Relaxed structures: F-43m NdPdBi(110) on P3121 AlAsO4(01-12)

2 cells of NdPdBi(110) on 1 of AlAsO4(01-12), with [1-10] along [2-1-10]; the film is strained by +3.9% and +3.2% in the plane and −3.1% along its normal. The learned potential PET-MAD placed the film on the substrate, for up to three pairs of terminations. DFT then relaxed up to 6 Å on each side of the interface, with the rest of the substrate held and the rest of the film rigid, and the same atoms of each slab alone.

The interface (18 Al, 18 As, 20 Bi, 20 Nd, 72 O and 20 Pd atoms), relaxed in r2SCAN+rVV10:
168
Lattice="4.9585 0 0 0 14.1191 0 0 0 56" pbc="T T F"
O 3.459 9.316 6.729
O 2.095 3.025 7.195
O 4.76 0.698 7.635
O 4.281 5.431 7.624
O 1.508 7.55 7.647
As 3.171 4.163 8.03
As 2.613 8.801 8.003
Al 0.727 2.214 8.113
O 2.534 13.107 8.179
Al 0.78 6.212 8.487
O 0.008 12.183 8.492
As 4.095 13.603 8.587
O 4.285 3.105 8.732
O 1.782 10.094 8.82
O 1.953 4.907 8.894
Al 1.63 11.778 8.913
O 3.569 8.296 9.352
O 1.459 1.613 9.582
O 0.967 6.855 10.137
O 3.972 13.967 10.242
O 1.796 12.07 10.882
Al 3.614 8.933 10.965
O 4.242 5.036 11.051
As 1.125 1.987 11.18
O 4.547 10.475 11.289
As 0.222 6.349 11.526
Al 2.819 13.523 11.479
O 4.486 2.2 11.619
O 1.927 3.401 11.558
O 2.071 9.417 11.679
Al 3.6 3.691 11.916
As 1.114 10.758 11.907
O 1.722 0.654 11.998
O 4.238 7.649 11.983
O 1.236 5.972 12.82
O 3.72 13.052 12.894
O 1.241 11.162 13.539
O 3.716 4.123 13.613
O 1.759 2.447 14.45
O 4.201 9.442 14.434
Al 1.12 6.404 14.516
As 3.593 13.457 14.526
O 4.437 0.767 14.821
O 2.001 7.886 14.843
As 2.731 3.742 14.921
Al 0.239 10.801 14.921
O 4.437 6.716 15.02
O 2.001 13.716 14.998
Al 1.12 1.079 15.325
As 3.593 8.146 15.315
O 1.759 5.036 15.391
O 4.201 12.161 15.407
O 3.716 3.36 16.229
O 1.241 10.44 16.302
O 3.72 8.55 16.947
O 1.236 1.511 17.021
O 1.722 6.83 17.843
Al 3.6 3.792 17.925
As 1.114 10.845 17.934
O 4.238 13.954 17.858
O 1.958 12.274 18.229
As 0.252 1.13 18.329
O 4.48 5.274 18.251
Al 2.718 8.189 18.329
O 1.958 4.104 18.428
O 4.48 11.104 18.406
As 1.114 5.533 18.724
Al 3.6 12.586 18.733
O 4.238 2.424 18.8
O 1.722 9.549 18.815
O 1.236 0.748 19.637
O 3.72 7.828 19.711
O 1.241 5.938 20.355
O 3.716 13.018 20.429
O 1.693 11.35 21.136
Al 1.133 1.179 21.35
As 3.597 8.227 21.337
O 4.213 4.21 21.367
O 4.442 9.642 21.624
O 2.023 2.647 21.739
As 2.68 12.601 21.665
O 4.452 1.501 21.848
Al 0.263 5.581 21.778
O 2.017 8.508 21.82
Al 1.121 9.999 22.092
As 3.609 2.899 22.224
O 4.207 6.945 22.223
O 1.784 13.912 22.193
O 3.65 12.093 22.921
O 1.207 5.251 23.229
O 1.287 10.595 23.738
O 3.719 3.271 23.856
Al 3.751 12.753 24.514
O 4.876 14.043 24.578
As 1.314 5.751 24.822
O 4.619 8.795 24.788
O 2.259 7.136 24.909
O 1.843 1.526 25.07
As 0.522 10.192 25.172
Al 2.826 2.909 25.328
O 4.315 11.393 25.55
O 2.304 12.978 25.45
O 4.764 6.043 25.551
O 2.01 4.504 25.736
Al 3.788 7.559 25.693
As 1.104 0.15 25.81
O 1.547 10.144 26.468
O 3.727 2.861 26.81
Nd 2.914 11.688 27.571
Nd 3.446 4.782 28.027
Pd 0.81 13.909 28.188
Bi 3.406 8.158 28.282
Bi 3.386 1.22 28.379
Pd 0.94 6.614 28.399
Bi 0.809 12.032 30.271
Bi 0.92 4.828 30.445
Pd 3.322 10.346 30.369
Nd 0.894 1.497 30.544
Pd 3.381 3.148 30.457
Nd 0.888 8.556 30.453
Bi 3.368 1.367 32.757
Nd 3.371 4.952 32.755
Pd 0.894 6.675 32.757
Bi 3.368 8.427 32.757
Nd 3.371 12.011 32.755
Pd 0.894 13.735 32.757
Nd 0.892 1.422 35.082
Pd 3.373 3.145 35.084
Bi 0.889 4.897 35.084
Nd 0.892 8.482 35.082
Pd 3.373 10.205 35.084
Bi 0.889 11.957 35.084
Bi 3.368 1.367 37.411
Nd 3.371 4.952 37.409
Pd 0.894 6.675 37.412
Bi 3.368 8.427 37.411
Nd 3.371 12.011 37.409
Pd 0.894 13.735 37.412
Nd 0.892 1.422 39.736
Pd 3.373 3.145 39.739
Bi 0.889 4.897 39.738
Nd 0.892 8.482 39.736
Pd 3.373 10.205 39.739
Bi 0.889 11.957 39.738
Bi 3.368 1.367 42.065
Nd 3.371 4.952 42.063
Pd 0.894 6.675 42.066
Bi 3.368 8.427 42.065
Nd 3.371 12.011 42.063
Pd 0.894 13.735 42.066
Nd 0.892 1.422 44.391
Pd 3.373 3.145 44.393
Bi 0.889 4.897 44.392
Nd 0.892 8.482 44.391
Pd 3.373 10.205 44.393
Bi 0.889 11.957 44.392
Bi 3.367 1.334 46.758
Nd 3.371 4.939 46.824
Pd 0.891 6.677 46.764
Bi 3.367 8.394 46.758
Nd 3.371 11.998 46.824
Pd 0.891 13.737 46.764
Pd 3.375 3.155 48.924
Pd 3.375 10.215 48.924
Nd 0.89 1.441 49.062
Nd 0.89 8.501 49.062
Bi 0.892 4.896 49.187
Bi 0.892 11.956 49.187

The strained slab of F-43m NdPdBi(110) alone (20 Bi, 20 Nd and 20 Pd atoms), relaxed in r2SCAN+rVV10:
60
Lattice="4.9585 0 0 0 14.1191 0 0 0 34.56" pbc="T T F"
Bi 3.385 1.379 6.703
Bi 3.384 8.439 6.703
Nd 3.384 5.014 6.885
Nd 3.385 12.073 6.885
Pd 0.904 6.682 7.017
Pd 0.906 13.742 7.017
Nd 0.905 1.448 9.1
Pd 3.384 3.224 9.106
Bi 0.905 4.882 9.136
Nd 0.905 8.508 9.1
Pd 3.384 10.283 9.106
Bi 0.905 11.942 9.136
Bi 3.383 1.395 11.46
Nd 3.386 4.979 11.458
Pd 0.909 6.702 11.461
Bi 3.383 8.454 11.46
Nd 3.386 12.039 11.458
Pd 0.909 13.762 11.461
Nd 0.906 1.45 13.785
Pd 3.388 3.173 13.788
Bi 0.903 4.925 13.787
Nd 0.906 8.509 13.785
Pd 3.388 10.232 13.788
Bi 0.903 11.984 13.787
Bi 3.383 1.395 16.114
Nd 3.386 4.979 16.112
Pd 0.909 6.702 16.115
Bi 3.383 8.454 16.114
Nd 3.386 12.039 16.112
Pd 0.909 13.762 16.115
Nd 0.906 1.45 18.439
Pd 3.388 3.173 18.442
Bi 0.903 4.925 18.442
Nd 0.906 8.509 18.439
Pd 3.388 10.232 18.442
Bi 0.903 11.984 18.442
Bi 3.383 1.395 20.769
Nd 3.386 4.979 20.767
Pd 0.909 6.702 20.769
Bi 3.383 8.454 20.769
Nd 3.386 12.039 20.767
Pd 0.909 13.762 20.769
Nd 0.906 1.45 23.094
Pd 3.388 3.173 23.096
Bi 0.903 4.925 23.096
Nd 0.906 8.509 23.094
Pd 3.388 10.232 23.096
Bi 0.903 11.984 23.096
Bi 3.382 1.362 25.461
Nd 3.386 4.966 25.528
Pd 0.906 6.705 25.467
Bi 3.382 8.421 25.461
Nd 3.386 12.026 25.528
Pd 0.906 13.764 25.467
Pd 3.39 3.183 27.627
Pd 3.39 10.242 27.627
Nd 0.905 1.469 27.765
Nd 0.905 8.528 27.765
Bi 0.906 4.924 27.89
Bi 0.906 11.983 27.89
